Relaxed structures: amorphous SiO2/HfO2 with an oxide layer of 75% Po and 25% Sr

Each slab has the added oxide between SiO2 below and HfO2 above. Learned potentials melted, quenched and relaxed it. DFT then relaxed only its middle, for up to 12 steps.

A slab (Hf24O110Po6Si24Sr2), relaxed in r2SCAN:
166
Lattice="10.5 0 0 0 10.5 0 0 0 29" pbc="T T F"
O 7.592 0.254 5.073
O 5.003 0.852 5.064
O 8.409 8.034 5.079
O 2.281 0.068 5.35
O 10.147 10.115 5.299
O 4.732 4.597 5.513
O 7.334 5.437 5.451
O 6.743 2.852 5.619
Si 8.635 9.6 5.601
Si 6.46 1.243 5.734
O 3.147 2.494 5.817
O 2.041 4.934 5.787
Si 3.574 0.929 5.862
O 9.927 5.965 5.884
Si 8.407 6.592 5.909
Si 6.264 4.363 6.069
Si 3.355 4.049 6.202
Si 0.918 10.482 6.248
Si 0.693 5.272 6.655
O 0.814 1.424 6.97
O 8.428 9.501 7.21
O 3.861 0.274 7.338
O 6.341 0.931 7.326
O 0.218 3.897 7.32
O 7.872 6.981 7.401
O 5.873 8.886 7.517
O 0.94 9.397 7.452
O 6.105 4.55 7.7
O 3.555 4.084 7.828
O 1.153 6.205 7.882
Si 7.405 8.448 7.906
Si 5.293 10.36 7.979
Si 0.314 2.493 8.061
O 9.287 2.164 8.454
Si 4.897 4.13 8.741
Si 0.722 9.462 9.043
Si 1.132 6.678 9.379
O 1.187 2.5 9.459
O 0.251 8.003 9.53
O 7.584 8.34 9.506
O 10.028 10.415 9.502
O 5.242 10.463 9.578
Si 9.082 1.189 9.743
O 5.327 2.934 9.74
O 2.111 9.934 9.72
O 2.659 7.024 9.751
O 4.578 5.269 9.881
O 7.593 0.75 9.983
O 0.439 5.524 10.258
O 5.202 7.675 10.337
Si 4.006 6.627 10.525
Si 6.273 0.272 10.794
Si 6.705 7.991 10.814
Si 0.793 2.264 11.043
O 9.696 1.933 11.063
Si 2.398 10.07 11.315
Si 5.641 3.078 11.364
O 6.895 4.11 11.61
O 6.647 9.409 11.64
O 1.611 1.021 11.713
O 7.286 6.784 11.72
O 5.957 1.514 11.777
Si 0.279 5.133 11.8
O 0.954 3.635 11.936
O 1.621 8.725 11.945
O 3.84 10.11 11.916
O 3.557 6.708 12.111
O 4.407 3.496 12.298
O 9.248 5.096 12.283
Si 7.638 5.324 12.421
O 1.075 6.218 12.727
Si 2.218 7.434 12.779
Sr 3.91 1.102 13.777
O 7.178 5.366 13.964
O 2.493 8.017 14.237
Po 4.748 4.255 14.36
Po 0.248 9.936 14.399
Po 5.646 8.33 14.503
O 5.688 2.581 14.66
O 1.677 0.707 14.831
O 2.951 3.257 14.758
O 5.782 10.226 14.845
Po 1.044 4.209 14.975
O 9.426 0.627 15.211
O 2.222 5.705 15.373
O 7.342 7.731 15.448
O 9.49 5.069 15.896
Sr 7.332 1.273 16.11
Hf 7.604 5.86 16.082
O 4.487 7.907 16.084
O 0.613 8.799 16.066
O 5.798 4.853 16.223
Hf 2.286 7.507 16.314
O 0.971 3.551 16.853
Po 0.804 1.314 17.276
O 2.695 0.749 17.71
O 0.984 6.608 17.694
O 2.829 8.747 17.843
O 6.074 2.749 17.913
O 8.707 3.157 17.852
O 3.612 6.314 17.948
O 8.665 6.295 17.933
O 6.201 6.563 17.91
O 8.275 9.901 17.947
O 5.449 10.091 18.036
O 3.583 3.203 18.128
Hf 9.998 4.669 18.105
Hf 4.997 4.709 18.172
Hf 4.859 8.126 18.252
Po 9.916 8.504 18.282
Hf 4.654 1.407 18.467
O 0.45 10.281 18.714
O 0.661 2.351 19.004
Hf 7.565 2.896 19.534
O 1.046 4.846 19.533
Hf 2.2 6.523 19.475
Hf 2.284 9.8 19.516
Hf 7.426 6.464 19.605
Hf 7.229 10.103 19.641
Hf 2.289 3.241 19.681
O 6.316 4.695 19.669
O 1.012 8.183 19.836
O 6.276 8.232 19.761
O 6.084 1.288 19.917
O 8.854 4.719 19.984
O 3.642 8.226 20.039
O 8.781 8.19 20.023
O 3.35 1.224 20.068
O 8.613 1.215 20.079
O 3.589 4.865 20.063
O 2.396 2.992 21.7
O 7.645 2.995 21.711
O 2.393 6.496 21.704
O 7.641 6.497 21.717
O 2.392 9.987 21.7
O 7.639 9.991 21.713
O 4.925 2.991 21.901
O 10.172 2.993 21.905
O 4.923 6.491 21.898
O 10.169 6.493 21.905
O 4.921 9.989 21.906
O 10.168 9.988 21.909
Hf 3.811 1.239 22.183
Hf 9.06 1.24 22.195
Hf 3.809 4.74 22.183
Hf 9.057 4.741 22.198
Hf 3.806 8.239 22.186
Hf 9.053 8.241 22.199
Hf 1.149 2.989 23.288
Hf 6.394 2.989 23.295
Hf 1.144 6.489 23.291
Hf 6.389 6.49 23.298
Hf 1.148 9.987 23.29
Hf 6.393 9.989 23.298
O 0.002 1.241 23.717
O 2.442 1.237 23.654
O 5.247 1.241 23.717
O 7.689 1.242 23.666
O 0.002 4.743 23.719
O 2.443 4.736 23.657
O 5.246 4.743 23.714
O 7.689 4.737 23.672
O 0 8.237 23.721
O 2.443 8.242 23.664
O 5.246 8.237 23.717
O 7.689 8.245 23.677

A slab (Hf24O110Po6Si24Sr2), relaxed in r2SCAN:
166
Lattice="10.5 0 0 0 10.5 0 0 0 30" pbc="T T F"
O 1.678 7.81 5.462
O 2.26 10.498 5.694
O 1.025 2.388 5.904
O 9.948 6.637 5.927
O 1.518 5.007 5.959
O 4.038 8.484 6.114
O 7.526 5.428 6.233
Si 1.042 6.544 6.243
Si 2.509 8.99 6.22
Si 2.102 1.363 6.569
O 3.497 2.172 6.559
O 5.747 3.474 6.634
O 5.216 6.1 6.594
O 5.687 0.768 6.719
Si 0.705 3.779 6.679
O 9.637 4.157 6.652
Si 9.001 5.64 6.781
Si 6.244 4.941 7.08
Si 4.938 7.596 7.122
Si 4.978 2.168 7.174
O 6.199 8.6 7.394
O 1.365 6.654 7.842
O 2.074 9.091 7.772
Si 6.011 10.142 7.861
O 1.629 1.094 8.118
O 0.963 3.523 8.281
O 8.922 6.267 8.273
O 7.383 0.137 8.528
O 4.189 7.248 8.49
O 9.574 1.588 8.578
O 6.573 4.87 8.687
O 4.911 2.234 8.817
Si 1.471 7.997 8.768
Si 0.591 2.062 8.921
O 4.709 10.22 8.886
O 10.448 8.305 9.194
Si 8.236 1.189 9.396
O 7.316 2.473 9.47
Si 9.287 7.151 9.599
Si 4.674 1.028 9.899
Si 7.152 3.999 9.927
Si 3.947 7.428 10.076
O 2.387 7.977 10.112
O 7.879 7.759 10.152
O 8.689 4.329 10.368
O 0.88 2.081 10.479
O 3.262 1.209 10.655
O 8.686 0.55 10.794
O 5.019 8.433 10.752
O 3.931 6.108 10.943
O 9.953 6.388 10.917
O 2.892 3.87 10.969
O 5.722 0.899 11.146
Si 2.314 2.394 11.185
O 6.21 4.202 11.169
Si 9.373 5.014 11.665
Po 6.733 8.283 11.806
Si 3.323 5.059 12.007
O 0.076 4.127 12.299
Si 8.879 0.493 12.392
Po 0.956 8.917 12.426
O 1.931 2.331 12.729
O 9.531 9.538 12.696
Si 5.932 1.012 12.798
O 6.271 6.713 12.8
O 9.763 1.723 12.911
O 8.353 5.149 12.902
O 2.086 5.679 12.882
O 7.419 0.336 13.054
Hf 6.278 4.505 13.145
Si 0.451 2.825 13.177
O 4.338 4.668 13.157
O 6.106 2.49 13.351
O 1.654 10.438 13.498
O 4.928 10.462 13.523
O 2.825 8.042 13.641
O 0.364 7.415 13.7
Si 1.866 6.765 14.063
Hf 3.442 9.78 14.745
O 0.667 2.864 14.763
O 6.632 4.721 15.187
Sr 8.818 5.846 15.286
Hf 0.866 0.885 15.475
O 9.387 0.656 15.644
O 3.107 1.079 15.586
O 1.779 6.385 15.626
O 1.436 9.455 15.719
O 4.612 3.422 16.203
Po 8.037 2.126 16.344
O 7.69 7.627 16.287
O 3.957 8.727 16.33
O 9.217 3.691 16.386
Si 5.679 4.657 16.525
O 4.914 6.04 16.759
Sr 1.078 4.161 16.932
Hf 1.87 8.066 17.084
O 1.048 1.509 17.334
Po 3.964 1.97 17.445
Po 8.422 9.025 17.409
O 5.936 1.536 17.722
O 10.469 7.757 17.719
O 6.606 4.324 17.822
Hf 5.035 7.644 17.916
O 8.445 1.374 18.143
O 6.48 9.34 18.088
O 2.942 3.637 18.352
O 2.024 9.693 18.387
O 3.072 7.274 18.473
O 10.189 5.238 18.632
Po 0.348 0.561 19.064
O 6.483 6.804 19.055
O 8.586 8.388 19.437
Hf 6.719 1.708 19.641
Hf 10.069 6.998 19.64
O 0.495 2.451 19.695
Hf 6.61 4.929 19.797
O 5.21 3.194 19.924
O 4.719 8.491 19.881
O 8.014 3.29 20.023
Hf 2.74 8.898 20.143
Hf 9.914 3.999 20.17
Hf 3.324 4.321 20.17
Hf 6.625 9.117 20.187
O 1.157 7.826 20.408
O 7.993 0.288 20.485
O 5.379 0.366 20.452
O 1.7 0.229 20.581
O 1.421 5.092 20.587
O 4.754 5.605 20.576
O 8.562 5.737 20.587
O 3.148 4.247 22.222
O 6.65 4.247 22.223
O 10.15 4.249 22.225
O 3.15 9.497 22.211
O 6.647 9.499 22.211
O 10.15 9.502 22.209
O 3.149 1.523 22.405
O 6.649 1.524 22.409
O 10.149 1.528 22.407
O 3.15 6.771 22.416
O 6.651 6.772 22.415
O 10.15 6.774 22.405
Hf 1.399 0.409 22.693
Hf 4.898 0.407 22.691
Hf 8.399 0.41 22.692
Hf 1.399 5.657 22.706
Hf 4.899 5.657 22.707
Hf 8.4 5.656 22.707
Hf 3.149 2.989 23.801
Hf 6.649 2.989 23.803
Hf 10.15 2.99 23.805
Hf 3.15 8.245 23.798
Hf 6.651 8.246 23.797
Hf 10.15 8.244 23.792
O 1.399 1.84 24.224
O 4.898 1.841 24.221
O 8.399 1.84 24.225
O 1.401 4.283 24.178
O 4.898 4.282 24.176
O 8.398 4.282 24.179
O 1.395 7.095 24.227
O 4.9 7.096 24.23
O 8.403 7.096 24.227
O 1.398 9.535 24.163
O 4.897 9.536 24.165
O 8.396 9.535 24.161

A slab (Hf24O110Po6Si24Sr2), relaxed in r2SCAN:
166
Lattice="10.5 0 0 0 10.5 0 0 0 30" pbc="T T F"
O 0.426 2.668 5.423
O 3.056 2.138 5.545
O 5.72 2.302 5.487
O 8.345 2.953 5.575
O 6.562 4.777 6.053
Si 6.883 3.196 6.183
Si 4.426 1.811 6.335
Si 9.728 3.36 6.283
Si 1.737 2.535 6.378
O 10.031 4.957 6.408
O 4.343 6.039 6.377
O 3.531 8.483 6.456
O 1.696 6.511 6.556
O 4.562 0.267 6.712
Si 3.181 6.99 6.958
O 1.871 3.975 7.147
Si 5.746 5.693 7.102
Si 0.891 5.282 7.248
O 1.403 1.349 7.454
O 6.633 6.939 7.59
Si 4.098 9.515 7.579
O 4.299 2.592 7.759
O 6.863 2.815 7.777
O 9.836 2.84 7.837
O 9.449 0.381 8.312
Si 0.095 1.511 8.41
O 5.412 4.876 8.463
O 5.341 8.984 8.468
Si 5.512 3.273 8.578
O 3.284 7.019 8.592
O 7.892 8.933 8.64
O 2.936 9.624 8.73
O 0.522 5.616 8.787
Si 6.588 8.017 8.794
Si 8.446 10.234 9.427
Si 2.972 8.241 9.658
O 7.149 0.61 9.934
O 0.7 1.667 9.882
O 5.592 2.763 10.077
O 6.609 7.271 10.204
Si 10.356 5.391 10.26
O 9.087 6.373 10.434
O 9.968 3.834 10.568
O 1.701 8.575 10.628
O 4.029 7.724 10.81
O 9.324 9.957 10.772
Si 6.45 1.693 10.93
Si 0.375 2.605 11.149
Si 7.651 6.495 11.174
O 0.934 5.773 11.418
O 7.07 5.058 11.547
O 7.662 2.392 11.742
O 1.725 3.273 11.755
O 5.33 1.236 12.015
O 10.242 1.572 12.224
O 3.362 5.376 12.152
Si 3.795 6.933 12.199
Si 2.005 9.084 12.159
Si 9.814 10.498 12.221
Si 1.851 4.785 12.332
O 3.172 10.222 12.281
O 5.713 9.314 12.438
O 7.695 7.448 12.52
O 0.605 9.63 12.73
Si 4.685 0.01 12.839
O 2.625 7.795 12.989
O 5.176 6.895 13.061
Po 7.391 3.796 13.182
Si 6.355 8.055 13.209
O 8.582 10.28 13.245
O 9.258 4.398 13.392
O 1.511 4.775 13.91
O 4.695 0.259 14.444
O 7.61 2.099 14.635
O 6.521 8.408 14.763
Po 7.996 0.175 15.143
Po 10.396 5.253 15.154
O 6.988 5.652 15.48
Po 4.812 5.956 15.61
O 4.807 3.991 15.664
O 9.723 9.609 15.727
O 9.508 3.615 16.031
O 0.741 1.561 16.337
O 2.675 0.227 16.422
Po 4.447 9.945 16.417
O 1.385 5.026 16.518
Po 7.744 7.352 16.594
Sr 2.894 2.938 16.835
Sr 6.914 3.325 16.781
Si 9.986 2.34 16.902
O 1.614 8.119 16.928
Hf 0.797 9.938 16.872
O 8.684 1.317 16.975
O 9.282 6.101 17.125
O 5.253 1.142 17.169
O 3.664 5.945 17.333
O 5.818 6.955 17.304
Hf 1.764 6.442 18.028
O 10.116 2.596 18.494
O 7.938 7.683 18.657
O 4.175 9.8 18.717
O 10.489 10.194 18.705
O 4.209 3.991 18.76
O 7.122 5 18.937
O 7.149 2.202 18.956
O 0.419 5.031 19.037
O 7.253 10.157 18.985
Hf 5.085 5.872 19.062
O 0.385 7.469 19.185
Hf 5.607 0.76 19.269
Hf 8.868 1.004 19.251
Hf 9.2 6.151 19.342
O 3.22 6.967 19.528
O 1.992 2.323 19.922
O 5.63 7.488 20.245
Hf 0.382 3.496 20.349
Hf 7.302 8.632 20.413
Hf 3.839 8.681 20.395
Hf 0.136 8.93 20.439
Hf 3.579 3.351 20.531
Hf 7.179 3.588 20.456
O 5.272 2.162 20.629
O 9.034 2.311 20.718
O 2.024 9.564 20.845
O 5.422 4.797 20.918
O 8.94 4.796 20.867
O 8.995 7.544 20.855
O 5.515 9.957 20.925
O 8.981 10.112 20.872
O 2.033 4.645 21.027
O 0.242 3.574 22.585
O 3.744 3.574 22.582
O 7.251 3.572 22.585
O 0.241 8.825 22.574
O 3.743 8.826 22.575
O 7.247 8.821 22.577
O 7.245 0.849 22.766
O 0.241 0.852 22.769
O 3.745 0.852 22.771
O 0.24 6.099 22.777
O 3.741 6.098 22.778
O 7.244 6.098 22.777
Hf 1.989 4.985 23.068
Hf 5.492 4.987 23.069
Hf 8.992 4.981 23.072
Hf 1.991 10.238 23.055
Hf 5.494 10.235 23.059
Hf 8.993 10.232 23.055
Hf 0.241 2.317 24.165
Hf 3.744 2.321 24.164
Hf 7.245 2.314 24.164
Hf 0.24 7.573 24.161
Hf 3.74 7.574 24.161
Hf 7.243 7.571 24.164
O 1.994 3.612 24.539
O 5.492 3.612 24.539
O 8.993 3.609 24.547
O 1.989 8.865 24.527
O 5.488 8.867 24.533
O 8.992 8.864 24.533
O 1.992 1.171 24.584
O 5.497 1.17 24.587
O 8.991 1.165 24.585
O 1.989 6.424 24.592
O 5.492 6.426 24.591
O 8.99 6.422 24.594

A slab (Hf24O110Po6Si24Sr2), relaxed in r2SCAN:
166
Lattice="10.5 0 0 0 10.5 0 0 0 30" pbc="T T F"
O 8.34 2.939 5.442
O 9.342 5.638 5.681
O 2.795 9.296 5.872
O 4.373 0.968 6.03
O 0.444 3.66 6.04
O 0.24 7.899 6.005
Si 9.357 4.074 6.128
O 2.63 5.498 6.146
O 7.881 7.636 6.402
Si 9.432 7.019 6.549
O 5.598 9.187 6.452
O 2.979 3.093 6.647
O 5.832 3.13 6.57
Si 4.148 9.952 6.577
O 5.072 6.774 6.74
Si 1.552 8.604 6.745
Si 1.805 4.212 6.772
Si 4.413 2.364 6.878
Si 7.42 2.819 6.85
Si 6.339 7.835 7.016
Si 3.541 6.37 7.195
O 8.438 3.956 7.526
O 2.469 7.542 7.609
O 0.802 9.751 7.608
O 7.462 1.465 7.783
O 9.897 6.681 8.089
O 1.189 4.68 8.229
O 3.784 10.035 8.17
O 4.423 2.023 8.467
O 3.766 5.393 8.469
O 6.7 7.83 8.594
Si 0.62 0.262 8.848
O 9.77 1.144 8.834
O 1.883 1.278 8.848
Si 3.447 0.871 9.031
Si 0.252 5.694 9.089
Si 8.202 1.289 9.238
O 5.954 5.357 9.545
Si 6.851 6.684 9.767
O 8.034 2.848 9.941
Si 4.408 5.138 9.906
O 10.144 4.454 9.973
O 8.207 5.861 10.036
O 0.4 9.759 10.112
O 7.587 0.228 10.205
O 0.919 6.635 10.218
Si 8.618 4.287 10.405
O 3.882 0.971 10.626
O 4.216 3.689 10.55
O 4.019 6.29 10.987
O 6.365 7.471 11.104
Si 3.983 2.398 11.499
Si 0.494 9.63 11.695
Si 0.842 6.783 11.836
Si 5.036 7.061 11.988
O 1.501 0.307 12.146
O 2.49 2.698 12.107
O 8.522 4.246 12.055
O 1.384 8.328 12.082
Sr 6.383 10.298 12.112
O 10.296 2.232 12.39
O 9.848 6.826 12.5
O 5.115 2.192 12.63
O 1.792 5.791 12.644
O 4.545 8.457 12.634
O 9.611 9.638 12.594
Si 1.331 1.796 12.737
Si 9.184 3.215 13.096
O 5.456 6.191 13.307
O 7.897 2.354 13.711
O 7.179 8.494 13.898
Po 9.234 8.183 14.057
Po 6.255 3.614 14.18
Po 2.756 9.342 14.235
O 1.623 1.589 14.327
O 10.014 3.831 14.342
Hf 5.461 7.781 14.647
O 3.188 7.37 14.738
Po 2 5.601 14.777
O 0.76 8.609 14.896
O 4.745 9.659 14.912
O 3.765 4.733 15.499
Po 0.01 2.071 15.604
O 7.564 4.504 15.706
O 5.506 2.737 15.754
O 9.049 9.828 15.791
O 2.522 9.888 16.195
O 1.266 3.437 16.356
O 0.898 6.35 16.41
O 5.322 7.093 16.5
Sr 4.564 0.84 16.791
Hf 0.826 9.089 16.934
Si 8.156 4.145 17.162
Si 8.396 9.523 17.234
O 0.458 0.633 17.262
O 9.318 2.942 17.33
O 6.784 9.38 17.314
Po 4.505 4.657 17.419
Hf 0.595 4.799 17.728
O 9.102 5.388 17.686
O 9.376 8.279 17.756
O 7.035 3.676 18.215
O 2.605 5.212 18.177
Hf 5.366 8.215 18.2
O 3.863 2.911 18.256
O 8.557 0.131 18.459
O 4.118 9.774 18.517
O 1.753 8.437 18.598
O 7.079 6.839 18.757
Hf 10.126 1.465 18.997
O 0.847 3.158 19.187
O 4.484 6.643 19.186
Hf 9.064 6.846 19.333
O 0.491 6.107 19.406
Hf 2.44 6.692 19.82
O 0.821 0.3 19.864
O 6.196 1.311 19.921
Hf 2.694 3.171 19.925
Hf 2.651 10.033 19.918
Hf 6.998 3.098 20.142
Hf 7.31 10.185 20.149
O 6.046 8.672 20.154
O 5.644 4.498 20.419
O 8.715 1.644 20.521
O 8.276 5.208 20.491
Hf 6.237 6.355 20.473
O 8.724 8.434 20.548
O 3.321 1.389 20.567
O 3.079 4.943 20.682
O 3.236 8.335 20.715
O 2.121 3.187 22.238
O 7.373 3.187 22.229
O 2.123 6.686 22.24
O 7.374 6.686 22.228
O 2.121 10.188 22.239
O 7.372 10.188 22.229
O 4.647 3.182 22.434
O 9.9 3.184 22.429
O 4.648 6.681 22.432
O 9.901 6.684 22.427
O 4.647 10.182 22.434
O 9.899 10.182 22.43
Hf 3.534 1.433 22.726
Hf 8.787 1.433 22.714
Hf 3.534 4.932 22.725
Hf 8.786 4.933 22.713
Hf 3.536 8.432 22.724
Hf 8.787 8.432 22.713
Hf 0.869 3.182 23.821
Hf 6.123 3.181 23.816
Hf 0.869 6.682 23.821
Hf 6.123 6.681 23.815
Hf 0.869 10.181 23.822
Hf 6.123 10.181 23.816
O 2.164 1.436 24.198
O 4.977 1.431 24.247
O 7.416 1.435 24.186
O 10.223 1.432 24.242
O 2.164 4.933 24.197
O 4.976 4.932 24.246
O 7.416 4.934 24.184
O 10.222 4.934 24.243
O 2.164 8.435 24.195
O 4.976 8.431 24.247
O 7.415 8.434 24.183
O 10.222 8.431 24.243

A slab (Hf24O110Po6Si24Sr2), relaxed in r2SCAN:
166
Lattice="10.5 0 0 0 10.5 0 0 0 29" pbc="T T F"
O 9.453 3.037 5.041
O 6.88 1.986 5.051
O 0.9 5.006 5.145
O 8.8 5.603 5.266
O 7.811 8.13 5.287
O 8.746 0.333 5.424
O 3.539 5.602 5.443
O 6.226 5.941 5.545
Si 8.409 1.913 5.627
O 4.389 0.881 5.704
Si 9.922 4.499 5.661
O 1.839 7.519 5.655
O 4.967 3.49 5.75
Si 2.026 5.938 5.908
Si 7.684 6.596 5.888
Si 5.539 1.998 5.974
O 10.185 8.838 5.974
Si 8.664 9.329 6.035
O 2.057 10.131 5.956
Si 4.941 5.082 6.061
Si 1.22 8.806 6.398
Si 3.386 0.126 6.745
O 8.416 2.32 7.198
O 10.035 4.465 7.29
O 3.985 9.291 7.431
O 5.978 1.661 7.52
O 1.813 5.718 7.509
O 7.998 6.759 7.502
O 8.048 9.364 7.555
O 4.933 5.23 7.665
O 3.024 1.074 7.989
O 1.264 8.725 8.02
O 1.68 3.224 8.087
Si 0.859 4.606 8.204
O 5.887 7.891 8.213
Si 7.259 2.281 8.314
Si 7.469 8.053 8.354
Si 4.512 8.521 8.732
Si 2.808 2.403 8.848
O 6.741 3.708 8.935
Si 5.261 4.397 8.995
O 4.19 3.188 9.116
O 3.539 7.346 9.254
O 9.749 9.951 9.427
O 7.902 1.443 9.49
Si 0.688 9.174 9.479
O 0.499 4.761 9.764
O 7.939 7.839 9.873
O 4.917 9.407 10.065
O 5.074 5.415 10.239
O 1.649 10.223 10.244
Si 9.037 0.628 10.299
O 2.311 2.113 10.352
O 0.611 7.895 10.449
Si 3.846 6.444 10.582
O 10.283 1.6 10.76
O 2.594 5.589 11.033
Si 1.283 1.049 11.135
Si 1.144 4.901 11.271
O 8.101 0.168 11.522
Si 7.843 7.479 11.461
Si 5.123 8.85 11.61
O 7.691 5.926 11.817
O 4.242 7.489 11.755
O 0.115 5.956 11.996
Si 0.223 7.58 12.007
O 6.613 8.381 12.022
Po 4.132 1.453 12.113
O 9.167 8.076 12.21
O 1.247 3.735 12.333
O 2.216 0.928 12.492
Po 8.517 4.101 12.502
O 4.704 10.054 12.597
O 0.031 10.401 12.747
O 6.662 3.611 13.051
O 1.295 7.971 13.132
Po 8.669 10.459 13.48
O 8.856 2.008 13.684
O 4.247 2.188 13.863
O 9.355 4.504 14.264
O 3.87 4.935 14.312
Po 1.22 9.664 14.538
Po 1.885 5.047 14.558
Hf 5.49 3.719 14.683
O 9.847 8.869 14.851
Hf 9.856 2.733 15.318
O 1.322 3.29 15.275
O 0.15 0.915 15.47
O 4.83 9.587 15.545
O 6.432 5.177 15.651
O 7.498 0.356 15.96
O 5.727 2.387 16.055
Sr 4.565 7.161 16.065
O 6.942 8.416 16.343
O 1.874 8.686 16.267
Si 6.171 9.899 16.286
O 2.424 5.539 16.48
O 8.457 3.167 16.715
Po 8.899 8.596 16.904
Sr 1.953 1.507 17.322
O 8.917 6.608 17.262
Hf 7.371 5.168 17.415
Hf 7.052 1.883 17.464
O 5.938 0.032 17.834
O 0.491 3.449 17.956
O 6 6.429 17.983
O 0.339 10.148 17.967
O 3.235 3.215 18.348
O 6.321 3.577 18.281
Hf 1.943 4.883 18.348
O 0.893 6.818 18.326
Hf 1.856 8.684 18.294
O 3.666 7.833 18.383
O 2.993 10.37 18.868
O 8.592 1.522 19.003
O 8.782 8.582 19.107
O 8.677 4.987 19.2
Hf 9.798 3.249 19.527
Hf 9.808 6.703 19.507
Hf 4.799 10.315 19.548
Hf 4.749 3.574 19.595
O 3.46 5.345 19.592
Hf 4.899 6.817 19.591
Hf 9.839 10.409 19.623
O 5.513 1.639 20.007
O 0.477 1.596 20.102
O 0.594 4.992 20.078
O 5.733 8.635 20.123
O 0.68 8.683 20.111
O 5.909 5.126 20.221
O 4.623 3.359 21.736
O 9.872 3.354 21.728
O 4.623 6.859 21.735
O 9.871 6.858 21.728
O 4.624 10.362 21.736
O 9.873 10.359 21.732
O 1.903 3.361 21.924
O 7.152 3.361 21.93
O 1.902 6.859 21.928
O 7.152 6.862 21.935
O 1.904 10.358 21.927
O 7.154 10.364 21.93
Hf 0.789 1.608 22.209
Hf 6.038 1.612 22.219
Hf 0.79 5.107 22.21
Hf 6.04 5.111 22.22
Hf 0.79 8.609 22.212
Hf 6.041 8.613 22.218
Hf 3.374 3.359 23.319
Hf 8.628 3.359 23.317
Hf 3.377 6.858 23.32
Hf 8.63 6.859 23.32
Hf 3.376 10.359 23.319
Hf 8.627 10.361 23.319
O 2.231 1.611 23.735
O 4.674 1.609 23.696
O 7.483 1.612 23.744
O 9.926 1.61 23.688
O 2.231 5.109 23.741
O 4.675 5.11 23.695
O 7.485 5.11 23.746
O 9.926 5.107 23.685
O 2.232 8.61 23.742
O 4.674 8.608 23.692
O 7.484 8.615 23.745
O 9.926 8.604 23.688
